Relaxed structures: I-43d Y2C3(100) on F-43m ZnS(100)

2 cells of Y2C3(100) on 10 of ZnS(100), with [011] along [02-1]; the film is strained by +3.3% and +3.3% in the plane and −1.4% along its normal. The learned potential PET-MAD placed the film on the substrate, for up to three pairs of terminations. DFT then relaxed up to 6 Å on each side of the interface, with the rest of the substrate held and the rest of the film rigid, and the same atoms of each slab alone.

The interface (72 C, 70 S, 48 Y and 70 Zn atoms), relaxed in r2SCAN+rVV10:
260
Lattice="-3.7975 11.3925 0 -11.3925 -3.7975 0 0 0 43.2" pbc="T T F"
Zn -9.499 -1.897 6.582
Zn -5.702 1.901 6.582
Zn -9.499 5.698 6.582
Zn -1.904 5.698 6.582
Zn -5.702 9.496 6.582
S -11.607 -1.897 6.782
S -7.39 -1.896 6.778
S -11.188 1.901 6.778
S -7.809 1.901 6.782
S -3.593 1.901 6.778
S -11.607 5.699 6.782
S -7.39 5.699 6.778
S -4.012 5.698 6.782
S -7.809 9.496 6.782
S -3.593 9.496 6.778
Zn -11.395 0.003 8.169
Zn -7.597 0.001 8.169
Zn -3.8 0.003 8.169
Zn -0.002 0.001 8.169
Zn -11.394 3.799 8.169
Zn -7.597 3.801 8.169
Zn -3.799 3.799 8.169
Zn -11.395 7.598 8.169
Zn -7.597 7.596 8.169
Zn -3.8 7.598 8.169
S -9.496 -0.014 9.519
S -5.698 0.018 9.521
S -1.901 -0.015 9.519
S -13.294 3.783 9.519
S -9.496 3.815 9.521
S -5.699 3.783 9.519
S -1.901 3.815 9.521
S -13.293 7.613 9.521
S -9.496 7.58 9.519
S -5.698 7.613 9.521
Zn -9.493 -1.897 10.881
Zn -5.696 -1.899 10.859
Zn -9.493 1.899 10.859
Zn -5.696 1.901 10.881
Zn -1.898 1.899 10.859
Zn -13.291 5.696 10.859
Zn -9.493 5.698 10.881
Zn -5.696 5.696 10.859
Zn -1.898 5.698 10.881
Zn -5.696 9.496 10.881
S -11.393 -1.899 12.203
S -7.595 -1.899 12.203
S -11.393 1.899 12.203
S -7.595 1.899 12.203
S -3.797 1.899 12.203
S -11.393 5.696 12.203
S -7.595 5.696 12.203
S -3.797 5.696 12.203
S -7.595 9.494 12.203
S -3.797 9.494 12.203
Zn -11.393 0 13.545
Zn -7.595 0 13.545
Zn -3.797 0 13.545
Zn 0 0 13.545
Zn -11.393 3.798 13.545
Zn -7.595 3.798 13.545
Zn -3.797 3.797 13.545
Zn -11.393 7.595 13.545
Zn -7.595 7.595 13.545
Zn -3.797 7.595 13.545
S -9.494 0 14.888
S -5.696 0 14.888
S -1.899 0 14.888
S -13.291 3.797 14.888
S -9.494 3.798 14.888
S -5.696 3.797 14.888
S -1.899 3.797 14.888
S -13.291 7.595 14.888
S -9.494 7.595 14.888
S -5.696 7.595 14.888
Zn -9.494 -1.899 16.231
Zn -5.696 -1.899 16.231
Zn -9.494 1.899 16.231
Zn -5.696 1.899 16.231
Zn -1.899 1.899 16.231
Zn -13.291 5.696 16.231
Zn -9.494 5.696 16.231
Zn -5.696 5.696 16.231
Zn -1.899 5.696 16.231
Zn -5.696 9.494 16.231
S -11.393 -1.899 17.573
S -7.595 -1.899 17.573
S -11.393 1.899 17.573
S -7.595 1.899 17.573
S -3.797 1.899 17.573
S -11.393 5.696 17.573
S -7.595 5.696 17.573
S -3.797 5.696 17.573
S -7.595 9.494 17.573
S -3.797 9.494 17.573
Zn -11.426 -0.003 18.901
Zn -7.602 0.003 18.909
Zn -3.796 0.008 18.915
Zn -11.412 3.806 18.922
Zn -7.617 3.801 18.929
Zn -3.772 3.791 18.916
Zn -15.187 7.591 18.928
Zn -11.41 7.588 18.91
Zn -7.588 7.588 18.907
Zn -3.748 7.601 18.918
S -9.519 -0.04 20.21
S -5.686 3.799 20.225
S -9.498 7.544 20.243
S -5.672 7.574 20.22
S -5.703 0.036 20.268
S -1.909 0.046 20.263
S -13.275 3.829 20.314
S -9.525 3.844 20.27
S -1.893 3.783 20.273
S -13.281 7.552 20.279
Zn -9.618 1.872 21.48
Zn -9.575 9.457 21.486
Zn -5.641 9.487 21.481
Zn -9.646 -1.925 21.578
Zn -5.674 1.958 21.62
Zn -5.566 5.692 21.584
Zn -1.922 5.691 21.62
Zn -1.828 1.932 21.7
Zn -13.215 5.704 21.725
Zn -9.486 5.715 21.707
S -7.646 -1.76 22.861
S -7.726 2.03 22.86
S -7.476 5.637 22.921
S -7.62 9.387 22.86
S -11.405 1.846 22.967
S -3.784 1.947 23.047
S -3.746 5.503 22.983
S -3.849 9.6 22.953
S -11.378 -2.064 23.061
S -11.332 5.753 23.169
Zn -4.68 -0.038 23.686
Zn -10.769 -0.133 24.163
Zn -6.541 3.799 24.219
Zn -11.908 7.852 24.165
Zn -6.945 7.451 24.257
Y -3.626 7.541 24.627
Y -7.483 0.158 24.826
Y -9.634 2.937 24.86
Y -5.687 10.482 24.861
C -5.32 -0.07 25.608
C -12.883 3.714 25.581
C -4.037 -0.414 25.901
Y -3.882 2.184 25.95
Y -12.932 1.09 26.133
C -11.75 3.351 26.09
Y -11.345 5.874 26.105
C -11.682 8.311 26.24
Y -9.126 8.706 26.163
C -1.342 1.112 26.349
C -1.33 2.422 26.271
C -8.92 4.935 26.271
C -8.836 6.258 26.31
C -4.062 4.612 26.381
C -7.843 -1.738 26.493
C -3.949 5.907 26.575
C -8.566 1.687 26.689
C -4.674 9.298 26.696
Y -14.367 7.415 26.932
Y -9.913 -0.384 27.006
Y -6.9 3.56 27.048
Y -6.116 7.198 27.02
Y -6.28 -0.05 28.042
C -8.341 1.545 28.039
Y -13.862 3.776 28.041
C -4.506 9.177 28.032
Y -2.812 -0.714 28.07
Y -10.397 3.074 28.097
C -5.104 2.317 28.348
C -11.624 0.753 28.445
C -4.061 1.492 28.387
C -11.658 5.267 28.441
C -12.694 6.113 28.36
C -12.637 1.663 28.457
C -7.777 8.377 28.46
C -8.848 9.232 28.451
C -10.327 -2.368 28.763
Y -1.252 2.298 28.849
C -6.512 5.293 28.808
Y -11.674 8.396 28.843
Y -4.097 4.616 28.929
Y -8.846 6.137 28.863
C -10.218 -2.275 30.141
Y -9.514 0.144 30.126
Y -7.246 2.906 30.111
Y -14.81 6.716 30.09
Y -5.709 7.754 30.127
C -6.431 5.334 30.179
C -7.266 -0.921 30.385
C -1.865 0.247 30.425
C -9.46 4.044 30.425
C -3.468 6.674 30.385
C -2.664 -0.826 30.512
C -6.52 0.194 30.502
C -10.259 2.972 30.512
C -2.722 7.789 30.502
Y -4.245 1.315 30.86
Y -12.502 1.83 30.867
C -2.672 3.464 30.851
Y -11.84 5.112 30.86
C -10.267 7.262 30.851
Y -8.705 9.425 30.867
Y -8.524 -2.695 32.089
Y -11.96 -1.861 32.103
Y -4.727 4.9 32.089
Y -8.163 5.734 32.103
C -2.728 3.272 32.171
C -10.323 7.069 32.171
C -9.546 0.105 32.501
C -7.145 3.105 32.528
C -14.74 6.902 32.528
C -5.748 7.7 32.501
C -10.88 0.403 32.618
C -7.083 7.998 32.618
C -5.861 2.676 32.689
C -13.456 6.473 32.689
C -4.616 -0.346 32.91
Y -7.134 0.406 32.871
Y -9.688 2.753 32.863
C -12.211 3.451 32.91
Y -3.336 8 32.871
Y -5.89 10.348 32.863
Y -3.875 1.998 34.018
Y -11.47 5.796 34.018
Y -12.768 0.989 34.063
Y -8.97 8.584 34.063
C -4.304 -0.501 34.215
C -11.899 3.297 34.215
C -7.505 -1.698 34.363
C -3.707 5.897 34.363
C -1.476 1.088 34.478
C -9.071 4.886 34.478
C -8.425 -2.586 34.668
C -11.891 -1.887 34.697
C -4.628 5.009 34.668
C -8.093 5.708 34.697
Y -9.858 -0.478 34.849
C -8.678 1.853 34.828
Y -6.06 7.117 34.849
C -4.88 9.448 34.828
Y -6.668 3.562 34.909
Y -14.263 7.359 34.909
C -7.854 1.177 35.559
C -4.056 8.772 35.559
Y -2.863 -0.664 36.023
Y -10.458 3.134 36.023
Y -6.118 -0.259 36.163
C -5.09 2.175 36.234
Y -13.713 3.538 36.163
C -12.685 5.973 36.234
C -11.436 0.782 36.273
C -7.639 8.377 36.273
C -4.253 1.289 36.584
C -11.848 5.087 36.584
C -12.36 1.554 36.656
C -8.562 9.149 36.656

The strained slab of I-43d Y2C3(100) alone (72 C and 48 Y atoms), relaxed in r2SCAN+rVV10:
120
Lattice="-3.7975 11.3925 0 -11.3925 -3.7975 0 0 0 25.6" pbc="T T F"
Y -9.627 2.981 6.925
Y -5.83 10.575 6.926
Y -7.477 0.341 7.032
Y -3.68 7.935 7.03
C -5.276 -0.018 7.458
C -12.872 3.779 7.458
C -4.123 -0.437 7.926
C -11.717 3.36 7.924
Y -13 1.129 8.164
C -1.328 1.181 8.185
Y -3.855 2.113 8.193
C -1.306 2.502 8.223
C -4.178 4.561 8.241
C -8.923 4.978 8.186
Y -11.45 5.91 8.193
C -8.901 6.3 8.224
C -11.773 8.358 8.241
Y -9.202 8.724 8.164
C -7.845 -1.712 8.305
C -4.047 5.883 8.307
C -8.791 1.753 8.612
C -4.992 9.347 8.613
Y -10.045 -0.534 8.959
Y -6.893 3.446 8.995
Y -6.247 7.062 8.959
Y -14.488 7.243 8.994
C -8.302 1.37 9.855
C -4.505 8.967 9.858
Y -2.822 -0.787 10.093
Y -6.208 -0.066 10.123
Y -10.418 3.01 10.093
Y -13.804 3.732 10.123
C -11.628 0.697 10.437
C -4.057 1.406 10.447
C -12.629 1.631 10.443
C -5.091 2.293 10.398
C -11.652 5.203 10.447
C -12.686 6.091 10.398
C -7.83 8.292 10.438
C -8.831 9.225 10.443
C -10.334 -2.338 10.744
C -6.537 5.256 10.744
Y -1.291 2.268 10.864
Y -4.151 4.588 10.885
Y -8.885 6.065 10.864
Y -11.746 8.385 10.885
C -10.253 -2.312 12.14
Y -9.524 0.087 12.094
Y -7.235 2.883 12.116
C -6.457 5.284 12.14
Y -14.83 6.68 12.116
Y -5.727 7.683 12.094
C -7.275 -0.97 12.381
C -1.875 0.198 12.422
C -9.47 3.996 12.422
C -3.478 6.625 12.381
C -2.674 -0.874 12.509
C -6.529 0.146 12.498
C -10.269 2.923 12.509
C -2.732 7.741 12.498
C -2.682 3.415 12.848
C -10.277 7.213 12.848
Y -4.254 1.266 12.857
Y -12.512 1.782 12.864
Y -11.849 5.064 12.857
Y -8.714 9.377 12.864
Y -8.534 -2.744 14.086
Y -11.97 -1.91 14.1
Y -4.736 4.851 14.086
Y -8.172 5.685 14.1
C -2.738 3.223 14.168
C -10.333 7.021 14.168
C -9.555 0.057 14.498
C -7.154 3.056 14.525
C -14.749 6.854 14.525
C -5.758 7.651 14.498
C -10.89 0.354 14.615
C -7.092 7.949 14.615
C -5.871 2.627 14.686
C -13.466 6.425 14.686
C -4.625 -0.395 14.907
Y -7.143 0.357 14.868
Y -9.697 2.704 14.86
C -12.22 3.403 14.907
Y -3.346 7.952 14.868
Y -5.9 10.3 14.86
Y -3.884 1.95 16.015
Y -11.479 5.747 16.015
Y -12.777 0.94 16.06
Y -8.98 8.535 16.06
C -4.314 -0.549 16.212
C -11.909 3.248 16.212
C -7.514 -1.747 16.36
C -3.717 5.848 16.36
C -1.486 1.039 16.475
C -9.081 4.837 16.475
C -8.435 -2.634 16.665
C -11.9 -1.936 16.694
C -4.637 4.961 16.665
C -8.103 5.659 16.694
Y -9.867 -0.527 16.846
C -8.687 1.804 16.825
Y -6.07 7.068 16.846
C -4.89 9.399 16.825
Y -6.677 3.513 16.905
Y -14.272 7.311 16.905
C -7.863 1.128 17.556
C -4.066 8.723 17.556
Y -2.873 -0.712 18.02
Y -10.468 3.085 18.02
Y -6.128 -0.308 18.16
C -5.1 2.126 18.231
Y -13.723 3.49 18.16
C -12.695 5.924 18.231
C -11.446 0.733 18.27
C -7.648 8.328 18.27
C -4.262 1.241 18.581
C -11.857 5.038 18.581
C -12.369 1.506 18.653
C -8.572 9.101 18.653

The interface (72 C, 70 S, 48 Y and 70 Zn atoms), relaxed in r2SCAN+rVV10:
260
Lattice="-3.7975 11.3925 0 -11.3925 -3.7975 0 0 0 44.8" pbc="T T F"
S -11.397 -1.899 6.81
S -7.599 1.899 6.81
S -11.397 5.696 6.81
S -3.802 5.696 6.81
S -7.599 9.494 6.81
Zn -11.396 -3.345 8.419
Zn -11.395 -0.449 8.418
Zn -3.8 -0.449 8.418
Zn -7.599 0.452 8.419
Zn -7.597 3.349 8.418
Zn -11.396 4.25 8.419
Zn -3.801 4.25 8.419
Zn -11.395 7.146 8.418
Zn -3.8 7.146 8.418
Zn -7.599 8.047 8.419
S -9.5 0.003 9.682
S -5.699 0.003 9.681
S -1.905 0.003 9.682
S -13.297 3.801 9.682
S -9.496 3.8 9.681
S -5.702 3.801 9.682
S -1.901 3.8 9.681
S -13.294 7.598 9.681
S -9.5 7.598 9.682
S -5.699 7.598 9.681
Zn -9.471 -1.896 11.035
Zn -5.725 -1.896 11.037
Zn -13.268 1.902 11.035
Zn -9.522 1.902 11.037
Zn -5.673 1.902 11.035
Zn -1.927 1.902 11.037
Zn -13.32 5.699 11.037
Zn -9.471 5.699 11.035
Zn -5.725 5.699 11.037
Zn -5.673 9.497 11.035
S -11.395 -1.899 12.363
S -7.598 -1.898 12.392
S -11.395 1.899 12.392
S -7.598 1.899 12.363
S -3.8 1.899 12.392
S -11.395 5.696 12.363
S -7.598 5.697 12.392
S -3.8 5.696 12.363
S -7.598 9.494 12.363
S -3.8 9.494 12.392
Zn -11.393 0 13.718
Zn -7.595 0 13.718
Zn -3.797 0 13.718
Zn 0 0 13.718
Zn -11.393 3.798 13.718
Zn -7.595 3.798 13.718
Zn -3.797 3.797 13.718
Zn -11.393 7.595 13.718
Zn -7.595 7.595 13.718
Zn -3.797 7.595 13.718
S -9.494 0 15.06
S -5.696 0 15.06
S -1.899 0 15.06
S -13.291 3.797 15.06
S -9.494 3.798 15.06
S -5.696 3.797 15.06
S -1.899 3.797 15.06
S -13.291 7.595 15.06
S -9.494 7.595 15.06
S -5.696 7.595 15.06
Zn -9.494 -1.899 16.403
Zn -5.696 -1.899 16.403
Zn -9.494 1.899 16.403
Zn -5.696 1.899 16.403
Zn -1.899 1.899 16.403
Zn -13.291 5.696 16.403
Zn -9.494 5.696 16.403
Zn -5.696 5.696 16.403
Zn -1.899 5.696 16.403
Zn -5.696 9.494 16.403
S -11.393 -1.899 17.746
S -7.595 -1.899 17.746
S -11.393 1.899 17.746
S -7.595 1.899 17.746
S -3.797 1.899 17.746
S -11.393 5.696 17.746
S -7.595 5.696 17.746
S -3.797 5.696 17.746
S -7.595 9.494 17.746
S -3.797 9.494 17.746
Zn -11.393 0 19.088
Zn -7.595 0 19.088
Zn -3.797 0 19.088
Zn 0 0 19.088
Zn -11.393 3.798 19.088
Zn -7.595 3.798 19.088
Zn -3.797 3.797 19.088
Zn -11.393 7.595 19.088
Zn -7.595 7.595 19.088
Zn -3.797 7.595 19.088
S -5.698 -0.054 20.418
S -1.899 -0.061 20.422
S -5.713 3.803 20.405
S -1.88 3.847 20.39
S -13.312 7.499 20.421
S -9.486 7.506 20.443
S -5.686 7.726 20.405
S -9.492 0.018 20.468
S -9.517 3.784 20.458
S -13.268 3.908 20.474
Zn -1.961 1.892 21.619
Zn -5.752 5.801 21.642
Zn -9.523 -1.977 21.666
Zn -5.777 1.873 21.697
Zn -13.208 1.968 21.702
Zn -9.343 9.429 21.749
Zn -9.449 1.933 21.829
Zn -9.628 5.613 21.9
Zn -5.636 9.505 21.939
Zn -13.338 5.759 22.004
S -3.781 5.731 22.837
S -7.554 -2.272 22.901
S -11.461 -1.948 22.943
S -3.855 1.907 22.96
S -7.613 5.779 22.988
S -7.559 1.913 23.211
S -11.322 1.991 23.306
S -7.523 9.59 23.285
S -11.488 5.651 23.45
S -3.827 9.582 23.47
Zn -7.66 -0.246 23.7
Zn -12 -0.054 23.954
Zn -4.254 3.887 24.191
Zn -3.198 0.315 24.454
Zn -3.573 7.299 24.522
Zn -7.973 7.515 24.527
Zn -12.42 3.663 24.609
Zn -10.495 7.629 24.611
Zn -6.415 4.675 24.746
Zn -0.7 0.537 24.86
S -2.272 3.777 25.416
S -5.709 6.996 25.535
S -10.098 -2.838 25.934
S -7.586 -0.347 25.917
Y -5.887 1.839 26.01
S -8.335 4.296 25.975
Y -13.65 5.827 26.063
Y -6.033 9.578 26.157
C -4.16 0.112 26.26
Y -9.303 1.92 26.529
C -12.094 4.145 26.751
Y -13.121 1.794 27.351
C -11.172 3.451 27.367
Y -9.48 9.315 27.36
C -3.724 -0.195 27.462
Y -2.434 1.966 27.468
Y -10.029 5.8 27.523
C -10.846 0.446 27.84
C -4.444 4.478 27.768
C -8.057 7.241 27.815
C -11.449 7.887 27.767
C -11.799 -0.44 27.872
C -7.205 1.693 27.9
C -4.698 3.199 27.864
C -3.986 9.417 27.935
C -7.173 8.183 28.034
C -12.307 6.935 28.068
Y -4.844 7.005 28.21
Y -8.709 -0.854 28.313
Y -10.968 -3.443 28.379
Y -7.039 4.297 28.369
C -8.119 1.899 28.864
C -4.098 9.367 29.293
Y -5.31 1.165 29.421
Y -12.927 4.905 29.352
Y -6.572 10.19 29.421
Y -10.373 2.534 29.505
C -6.588 -1.21 29.691
C -2.77 6.39 29.677
C -5.294 -1.465 29.796
C -1.555 1.065 29.814
C -2.842 1.486 29.841
C -12.879 2.259 29.77
C -9.156 4.926 29.828
C -10.487 5.117 29.836
C -9.724 -1.903 30.191
C -5.999 5.617 30.205
Y -11.793 -0.567 30.294
Y -3.944 4.162 30.279
Y -7.96 7.073 30.287
Y -11.563 7.955 30.32
Y -4.474 7.709 31.441
Y -8.329 0.052 31.506
Y -7.4 3.647 31.526
Y -15.038 7.387 31.503
C -9.78 -1.997 31.585
C -5.841 5.611 31.579
C -10.534 1.213 31.801
C -5.245 2.437 31.761
C -12.84 6.235 31.761
C -6.737 8.808 31.801
C -5.69 1.171 31.878
C -10.156 2.496 31.888
C -13.285 4.969 31.878
C -6.358 10.091 31.888
Y -5.221 -1.321 32.236
Y -2.993 1.178 32.243
Y -12.816 2.477 32.236
C -2.2 3.726 32.227
Y -10.588 4.976 32.243
C -9.795 7.524 32.227
Y -11.107 -0.838 33.479
C -2.079 3.887 33.547
Y -4.581 4.509 33.465
Y -7.31 6.757 33.479
C -9.674 7.684 33.547
Y -12.176 8.306 33.465
C -8.393 -0.075 33.904
C -7.434 3.645 33.877
C -15.029 7.443 33.877
C -4.596 7.52 33.904
C -0.878 0.737 33.994
C -8.473 4.534 33.994
C -7.28 -0.844 34.065
C -3.483 6.751 34.065
Y -6.227 1.536 34.247
Y -9.638 2.17 34.239
Y -13.822 5.333 34.247
Y -5.84 9.765 34.239
C -4.115 -0.028 34.286
C -11.71 3.77 34.286
Y -13.141 1.77 35.394
Y -2.479 1.896 35.439
Y -10.074 5.693 35.439
Y -9.344 9.365 35.394
C -3.805 -0.184 35.591
C -11.4 3.614 35.591
C -4.767 3.095 35.739
C -12.362 6.892 35.739
C -10.973 0.398 35.854
C -7.176 7.993 35.854
C -4.609 4.364 36.044
C -12.204 8.161 36.044
C -11.045 -0.878 36.073
C -7.247 6.717 36.073
Y -10.952 -3.35 36.225
C -8.312 1.903 36.205
Y -7.155 4.245 36.225
C -4.514 9.498 36.205
Y -8.473 -0.731 36.285
Y -4.675 6.864 36.285
C -7.277 1.649 36.935
C -3.479 9.244 36.935
Y -10.404 2.558 37.399
Y -6.607 10.153 37.399
Y -5.086 1.122 37.539
Y -12.681 4.92 37.539
C -6.417 -1.161 37.61
C -1.515 0.954 37.65
C -9.11 4.752 37.65
C -2.619 6.434 37.61
C -5.205 -1.299 37.96
C -2.687 1.23 38.032
C -12.8 2.498 37.96
C -10.282 5.027 38.032

The interface (72 C, 70 S, 48 Y and 70 Zn atoms), relaxed in r2SCAN+rVV10:
260
Lattice="-3.7975 11.3925 0 -11.3925 -3.7975 0 0 0 44.8" pbc="T T F"
Zn -9.499 -1.897 7.229
Zn -5.702 1.901 7.229
Zn -9.499 5.698 7.229
Zn -1.904 5.698 7.229
Zn -5.702 9.496 7.229
S -11.607 -1.897 7.429
S -7.39 -1.896 7.425
S -11.188 1.901 7.425
S -7.809 1.901 7.429
S -3.593 1.901 7.425
S -11.607 5.699 7.429
S -7.39 5.699 7.425
S -4.012 5.698 7.429
S -7.809 9.496 7.429
S -3.593 9.496 7.425
Zn -11.395 0.003 8.816
Zn -7.597 0.001 8.816
Zn -3.8 0.003 8.816
Zn -0.002 0.001 8.816
Zn -11.394 3.799 8.816
Zn -7.597 3.801 8.816
Zn -3.799 3.799 8.816
Zn -11.395 7.598 8.816
Zn -7.597 7.596 8.816
Zn -3.8 7.598 8.816
S -9.496 -0.014 10.166
S -5.698 0.018 10.168
S -1.901 -0.015 10.166
S -13.294 3.783 10.166
S -9.496 3.815 10.168
S -5.699 3.783 10.166
S -1.901 3.815 10.168
S -13.293 7.613 10.168
S -9.496 7.58 10.166
S -5.698 7.613 10.168
Zn -9.493 -1.897 11.527
Zn -5.696 -1.899 11.506
Zn -9.493 1.899 11.506
Zn -5.696 1.901 11.527
Zn -1.898 1.899 11.506
Zn -13.291 5.696 11.506
Zn -9.493 5.698 11.527
Zn -5.696 5.696 11.506
Zn -1.898 5.698 11.527
Zn -5.696 9.496 11.527
S -11.393 -1.899 12.85
S -7.595 -1.899 12.85
S -11.393 1.899 12.85
S -7.595 1.899 12.85
S -3.797 1.899 12.85
S -11.393 5.696 12.85
S -7.595 5.696 12.85
S -3.797 5.696 12.85
S -7.595 9.494 12.85
S -3.797 9.494 12.85
Zn -11.393 0 14.192
Zn -7.595 0 14.192
Zn -3.797 0 14.192
Zn 0 0 14.192
Zn -11.393 3.798 14.192
Zn -7.595 3.798 14.192
Zn -3.797 3.797 14.192
Zn -11.393 7.595 14.192
Zn -7.595 7.595 14.192
Zn -3.797 7.595 14.192
S -9.494 0 15.535
S -5.696 0 15.535
S -1.899 0 15.535
S -13.291 3.797 15.535
S -9.494 3.798 15.535
S -5.696 3.797 15.535
S -1.899 3.797 15.535
S -13.291 7.595 15.535
S -9.494 7.595 15.535
S -5.696 7.595 15.535
Zn -9.494 -1.899 16.878
Zn -5.696 -1.899 16.878
Zn -9.494 1.899 16.878
Zn -5.696 1.899 16.878
Zn -1.899 1.899 16.878
Zn -13.291 5.696 16.878
Zn -9.494 5.696 16.878
Zn -5.696 5.696 16.878
Zn -1.899 5.696 16.878
Zn -5.696 9.494 16.878
S -11.393 -1.899 18.22
S -7.595 -1.899 18.22
S -11.393 1.899 18.22
S -7.595 1.899 18.22
S -3.797 1.899 18.22
S -11.393 5.696 18.22
S -7.595 5.696 18.22
S -3.797 5.696 18.22
S -7.595 9.494 18.22
S -3.797 9.494 18.22
Zn -0.039 0.011 19.544
Zn -11.336 7.588 19.526
Zn -3.764 7.592 19.536
Zn -11.337 0.004 19.596
Zn -7.574 0.002 19.563
Zn -3.879 -0.011 19.578
Zn -11.386 3.786 19.581
Zn -7.554 3.806 19.561
Zn -3.813 3.797 19.562
Zn -7.571 7.598 19.578
S -13.27 7.604 20.784
S -1.951 0.011 20.875
S -13.301 3.73 20.921
S -9.456 3.757 20.892
S -5.684 3.843 20.924
S -1.893 3.844 20.885
S -9.486 7.615 20.899
S -5.634 7.586 20.877
S -9.419 -0.003 20.973
S -5.75 -0.035 21.009
Zn -13.328 5.725 22.084
Zn -9.289 -1.986 22.221
Zn -2.053 1.953 22.183
Zn -9.357 5.668 22.206
Zn -5.707 9.479 22.163
Zn -9.34 1.934 22.303
Zn -5.73 1.938 22.266
Zn -2.049 5.648 22.344
Zn -5.554 5.748 22.341
Zn -9.612 9.42 22.373
S -11.348 -2.152 23.266
S -11.415 5.627 23.317
S -7.495 5.925 23.485
S -11.386 1.8 23.583
S -3.884 2.184 23.577
S -7.604 9.372 23.592
S -3.762 9.618 23.569
S -7.631 -2.139 23.909
S -7.535 1.957 23.858
S -3.758 5.757 23.888
Zn -3.482 0.11 24.131
Zn -10.982 -0.322 24.39
Zn -2.962 7.799 24.932
Zn -11.848 3.98 24.965
Zn -10.903 7.092 24.964
C -1.987 0.256 25.498
C -9.781 4.2 25.499
Y -7.224 4.282 25.463
Y -10.845 -3.525 25.592
Y -9.577 1.803 25.644
Y -5.644 9.211 25.574
C -9.416 5.397 25.823
C -1.709 1.428 25.935
C -10.043 -0.465 26.248
C -6.122 7.133 26.449
Y -7.79 -1.767 26.783
Y -3.93 5.737 26.893
C -10.339 -1.533 26.997
Y -8.805 7.329 26.978
C -5.288 -1.431 27.13
Y -1.27 3.401 27.106
C -6.525 6.069 27.05
C -11.327 7.134 27.118
C -12.668 7.18 27.117
C -12.883 2.104 27.293
C -3.809 3.223 27.258
C -5.102 3.371 27.295
C -7.836 9.696 27.408
C -11.59 2.014 27.507
C -8.336 2.514 27.603
C -4.566 9.995 27.58
Y -13.736 4.927 27.722
Y -6.204 1.173 27.812
Y -2.682 0.345 27.903
Y -10.269 4.182 27.898
Y -9.898 0.542 28.875
C -8.277 2.682 28.924
Y -6.074 8.196 28.907
C -4.409 10.265 28.878
Y -10.514 -2.862 28.959
Y -6.699 4.687 28.964
C -7.518 -0.555 29.219
C -8.306 -1.628 29.251
C -4.518 5.973 29.299
C -8.224 6.958 29.306
C -3.721 7.039 29.294
C -12.014 -0.675 29.362
C -1.491 2.077 29.395
C -9.08 5.928 29.357
C -4.608 0.83 29.647
C -12.135 4.62 29.645
Y -11.348 6.993 29.687
Y -5.224 -1.602 29.81
Y -12.827 2.189 29.831
Y -3.74 3.14 29.786
Y -2.07 0.09 30.965
C -4.5 0.713 31.025
Y -6.891 1.476 30.964
Y -9.665 3.887 30.965
C -12.095 4.51 31.025
Y -3.094 9.071 30.964
C -10.759 1.585 31.271
C -5.793 3.779 31.311
C -13.388 7.576 31.311
C -6.961 9.18 31.271
C -10.663 -3.017 31.398
C -9.643 0.839 31.388
C -6.865 4.579 31.398
C -5.846 8.434 31.388
Y -8.523 -1.436 31.746
C -2.576 4.586 31.737
Y -4.725 6.159 31.746
C -10.171 8.384 31.737
Y -11.805 -0.774 31.753
Y -8.007 6.821 31.753
Y -4.929 -0.932 32.996
Y -4.179 2.445 33.017
Y -12.524 2.865 32.996
C -2.827 4.659 33.043
Y -11.774 6.243 33.017
C -10.422 8.457 33.043
C -2.212 0.033 33.388
C -6.458 1.38 33.392
C -9.807 3.83 33.388
C -14.053 5.178 33.392
C -7.151 0.205 33.543
C -1.879 1.364 33.515
C -9.474 5.162 33.515
C -3.354 7.8 33.543
Y -10.986 -3.489 33.725
Y -7.189 4.106 33.725
C -10.244 -1.04 33.816
Y -9.43 1.396 33.761
C -6.447 6.555 33.816
Y -5.632 8.991 33.761
Y -7.833 -1.757 34.849
Y -4.036 5.838 34.849
Y -1.332 3.214 34.985
Y -8.927 7.011 34.985
C -10.326 -1.389 35.147
C -6.528 6.206 35.147
C -11.659 1.76 35.341
C -7.862 9.355 35.341
C -4.948 -1.069 35.578
C -12.543 2.728 35.578
Y -6.183 1.058 35.716
C -4.013 2.351 35.657
C -7.942 2.923 35.697
C -4.72 3.433 35.697
Y -13.778 4.856 35.716
C -11.607 6.148 35.657
C -12.315 7.231 35.697
C -4.145 10.518 35.697
Y -2.708 0.253 35.761
Y -10.303 4.051 35.761
C -8.608 1.979 36.33
C -4.81 9.574 36.33
Y -10.527 -2.917 36.846
Y -6.729 4.678 36.846
Y -10.271 0.462 36.948
Y -6.473 8.057 36.948
C -1.454 1.817 37.221
C -9.049 5.615 37.221
C -12.096 -1.035 37.593
C -8.298 6.56 37.593
